Relaxed structures: Pmc21 AlGaN2(100) [wurtzite (11-20)] on I41/a CaMoO4(001)

1 cell of AlGaN2(100) on 1 of CaMoO4(001), with [001] along [100]; the film is strained by +2.4% and −4.2% in the plane and +1.0% along its normal. The learned potential PET-MAD placed the film on the substrate, for up to three pairs of terminations. DFT then relaxed up to 6 Å on each side of the interface, with the rest of the substrate held and the rest of the film rigid, and the same atoms of each slab alone.

The interface (12 Al, 7 Ca, 12 Ga, 7 Mo, 24 N and 28 O atoms), relaxed in r2SCAN+rVV10:
90
Lattice="5.2092 0 0 0 5.2092 0 0 0 51.2" pbc="T T F"
O 4.327 1.164 6.803
O 0.876 4.057 6.801
Mo 5.205 0.004 7.776
Ca 2.602 2.605 7.83
O 1.283 0.893 8.68
O 3.923 4.317 8.679
O 3.955 1.758 9.615
O 1.255 3.451 9.618
Ca 2.603 0 10.553
Mo 0 2.604 10.557
O 0.802 1.357 11.529
O 4.406 3.852 11.529
O 3.404 1.343 12.439
O 1.805 3.866 12.439
Ca 0 0 13.407
Mo 2.605 2.605 13.407
O 1.343 1.805 14.375
O 3.866 3.404 14.375
O 3.866 0.799 15.265
O 1.343 4.41 15.265
Mo 2.605 0 16.233
Ca 0 2.605 16.233
O 1.805 1.262 17.201
O 3.404 3.947 17.201
O 4.41 1.262 18.091
O 0.799 3.947 18.091
Mo 0 0 19.059
Ca 2.605 2.605 19.059
O 1.262 0.799 20.027
O 3.947 4.41 20.027
O 3.936 1.805 20.893
O 1.29 3.394 20.947
Ca 2.604 0.012 21.903
Mo 5.192 2.607 21.864
O 0.768 1.35 22.839
O 4.451 3.917 22.795
O 3.365 1.378 23.707
O 1.875 3.743 24.023
Ca 5.167 0.067 24.613
Mo 2.682 2.49 24.96
O 4.349 2.963 25.525
O 1.797 1.03 25.699
N 1.835 3.482 26.833
N 4.401 0.018 26.94
Al 2.549 0.003 27.02
Al 5.144 3.542 27.062
Ga 5.114 0.861 28.502
Ga 2.514 2.639 28.5
N 1.882 0.821 28.562
N 4.493 2.679 28.561
Al 2.518 0.02 30.136
N 4.42 0.011 30.125
N 1.815 3.497 30.103
Al 5.117 3.492 30.14
N 1.89 0.824 31.716
Ga 5.127 0.865 31.709
Ga 2.524 2.642 31.704
N 4.497 2.684 31.716
Al 2.513 0.021 33.297
N 4.416 0.008 33.296
N 1.823 3.501 33.297
Al 5.123 3.485 33.296
N 1.884 0.819 34.884
Ga 5.123 0.86 34.883
Ga 2.526 2.637 34.884
N 4.503 2.679 34.883
Al 2.513 0.021 36.471
N 4.416 0.008 36.47
N 1.823 3.501 36.471
Al 5.123 3.485 36.47
N 1.884 0.819 38.059
Ga 5.123 0.86 38.057
Ga 2.526 2.637 38.059
N 4.503 2.679 38.057
Al 2.514 0.016 39.639
N 4.418 0.003 39.641
N 1.817 3.495 39.641
Al 5.122 3.486 39.639
N 1.892 0.809 41.23
Ga 5.126 0.871 41.207
Ga 2.523 2.629 41.208
N 4.498 2.692 41.229
N 4.408 0.011 42.817
N 1.804 3.489 42.817
Al 5.111 3.507 42.839
Al 2.506 5.204 42.84
Ga 0.044 1.029 44.204
Ga 2.648 2.471 44.204
N 1.857 0.809 44.379
N 4.461 2.691 44.378

The strained slab of Pmc21 AlGaN2(100) [wurtzite (11-20)] alone (12 Al, 12 Ga and 24 N atoms), relaxed in r2SCAN+rVV10:
48
Lattice="5.2092 0 0 0 5.2092 0 0 0 30.72" pbc="T T F"
N 4.38 0.023 6.628
N 1.776 3.497 6.628
Al 0.008 3.66 6.84
Al 2.612 5.069 6.84
N 1.868 0.829 8.238
Ga 5.101 0.885 8.186
Ga 2.496 2.635 8.186
N 4.473 2.691 8.238
Al 2.501 0.022 9.838
N 4.407 0.021 9.817
N 1.804 3.498 9.818
Al 5.106 3.498 9.837
N 1.875 0.83 11.413
Ga 5.112 0.87 11.406
Ga 2.51 2.648 11.406
N 4.483 2.689 11.412
Al 2.498 0.026 12.996
N 4.401 0.013 12.995
N 1.808 3.506 12.996
Al 5.108 3.491 12.995
N 1.869 0.825 14.583
Ga 5.108 0.866 14.582
Ga 2.511 2.643 14.583
N 4.489 2.685 14.582
Al 2.498 0.026 16.17
N 4.401 0.013 16.169
N 1.808 3.506 16.17
Al 5.108 3.491 16.169
N 1.869 0.825 17.757
Ga 5.108 0.866 17.756
Ga 2.511 2.643 17.757
N 4.489 2.685 17.756
Al 2.499 0.022 19.338
N 4.404 0.009 19.339
N 1.802 3.501 19.339
Al 5.107 3.492 19.338
N 1.877 0.814 20.928
Ga 5.112 0.877 20.906
Ga 2.509 2.635 20.906
N 4.483 2.698 20.927
Al 2.491 0 22.539
N 4.393 0.017 22.516
N 1.789 3.495 22.516
Al 5.096 3.513 22.538
Ga 0.029 1.035 23.902
Ga 2.634 2.477 23.903
N 1.842 0.815 24.077
N 4.446 2.697 24.076

The interface (12 Al, 7 Ca, 12 Ga, 7 Mo, 24 N and 28 O atoms), relaxed in r2SCAN+rVV10:
90
Lattice="5.2092 0 0 0 5.2092 0 0 0 51.2" pbc="T T F"
O 4.327 1.164 6.759
O 0.876 4.057 6.758
Mo 5.205 0.004 7.733
Ca 2.602 2.605 7.786
O 1.283 0.893 8.636
O 3.923 4.317 8.636
O 3.955 1.758 9.572
O 1.255 3.451 9.574
Ca 2.603 0 10.51
Mo 0 2.604 10.514
O 0.802 1.357 11.486
O 4.406 3.852 11.486
O 3.404 1.343 12.395
O 1.805 3.866 12.395
Ca 0 0 13.363
Mo 2.605 2.605 13.363
O 1.343 1.805 14.331
O 3.866 3.404 14.331
O 3.866 0.799 15.221
O 1.343 4.41 15.221
Mo 2.605 0 16.189
Ca 0 2.605 16.189
O 1.805 1.262 17.157
O 3.404 3.947 17.157
O 4.41 1.262 18.047
O 0.799 3.947 18.047
Mo 0 0 19.015
Ca 2.605 2.605 19.015
O 1.262 0.799 19.983
O 3.947 4.41 19.983
O 3.938 1.806 20.851
O 1.287 3.394 20.915
Mo 5.186 2.609 21.831
Ca 2.6 0.021 21.862
O 4.441 3.927 22.749
O 0.772 1.356 22.804
O 3.386 1.4 23.653
O 1.847 3.767 24.014
Ca 5.161 0.064 24.584
Mo 2.688 2.5 24.904
O 4.335 3.025 25.455
O 1.771 1.077 25.63
N 1.915 3.447 26.895
N 4.488 0.119 26.98
Ga 2.593 0.021 27.053
Ga 5.195 3.565 27.096
Al 5.121 0.917 28.528
Al 2.52 2.65 28.524
N 1.816 0.926 28.564
N 4.422 2.641 28.568
Ga 2.534 0.074 30.149
N 4.505 0.121 30.142
N 1.898 3.46 30.122
Ga 5.133 3.512 30.156
N 1.82 0.933 31.728
Al 5.126 0.921 31.725
N 4.42 2.649 31.729
Al 2.516 2.663 31.722
Ga 2.532 0.075 33.312
N 4.51 0.117 33.311
N 1.891 3.466 33.312
Ga 5.129 3.508 33.311
N 1.83 0.939 34.899
Al 5.13 0.923 34.898
Al 2.519 2.668 34.899
N 4.423 2.655 34.898
Ga 2.532 0.075 36.486
N 4.51 0.117 36.485
N 1.891 3.466 36.486
Ga 5.129 3.508 36.485
N 1.83 0.939 38.073
Al 5.13 0.923 38.072
Al 2.519 2.668 38.073
N 4.423 2.655 38.072
Ga 2.53 0.078 39.658
N 4.501 0.121 39.653
N 1.893 3.471 39.654
Ga 5.131 3.513 39.656
N 1.826 0.931 41.246
Al 5.128 0.93 41.221
Al 2.522 2.664 41.223
N 4.43 2.661 41.245
N 4.492 0.117 42.82
N 1.886 3.476 42.823
Ga 2.518 0.069 42.873
Ga 5.12 3.525 42.873
Al 0.023 1.09 44.208
Al 2.628 2.504 44.211
N 1.789 0.933 44.423
N 4.393 2.659 44.424

The strained slab of Pmc21 AlGaN2(100) [wurtzite (11-20)] alone (12 Al, 12 Ga and 24 N atoms), relaxed in r2SCAN+rVV10:
48
Lattice="5.2092 0 0 0 5.2092 0 0 0 30.72" pbc="T T F"
N 4.453 0.126 6.64
N 1.848 3.474 6.64
Ga 0.031 3.672 6.802
Ga 2.636 5.137 6.802
N 1.793 0.94 8.2
Al 5.102 0.945 8.174
Al 2.497 2.655 8.174
N 4.397 2.66 8.2
Ga 2.515 0.076 9.805
N 4.489 0.135 9.793
N 1.883 3.464 9.794
Ga 5.119 3.523 9.805
N 1.804 0.94 11.382
Al 5.109 0.93 11.377
Al 2.502 2.67 11.379
N 4.405 2.658 11.381
Ga 2.516 0.083 12.966
N 4.494 0.125 12.965
N 1.874 3.474 12.966
Ga 5.113 3.515 12.965
N 1.814 0.947 14.553
Al 5.114 0.931 14.552
Al 2.503 2.676 14.553
N 4.406 2.663 14.552
Ga 2.516 0.083 16.14
N 4.494 0.125 16.139
N 1.874 3.474 16.14
Ga 5.113 3.515 16.139
N 1.814 0.947 17.727
Al 5.114 0.931 17.726
Al 2.503 2.676 17.727
N 4.406 2.663 17.726
Ga 2.514 0.085 19.312
N 4.485 0.129 19.306
N 1.877 3.479 19.308
Ga 5.115 3.521 19.31
N 1.809 0.938 20.9
Al 5.112 0.938 20.875
Al 2.506 2.672 20.877
N 4.414 2.669 20.899
Ga 2.501 0.076 22.527
N 4.476 0.125 22.474
N 1.869 3.484 22.477
Ga 5.103 3.533 22.527
Al 0.007 1.098 23.862
Al 2.611 2.511 23.865
N 1.773 0.941 24.077
N 4.376 2.667 24.078
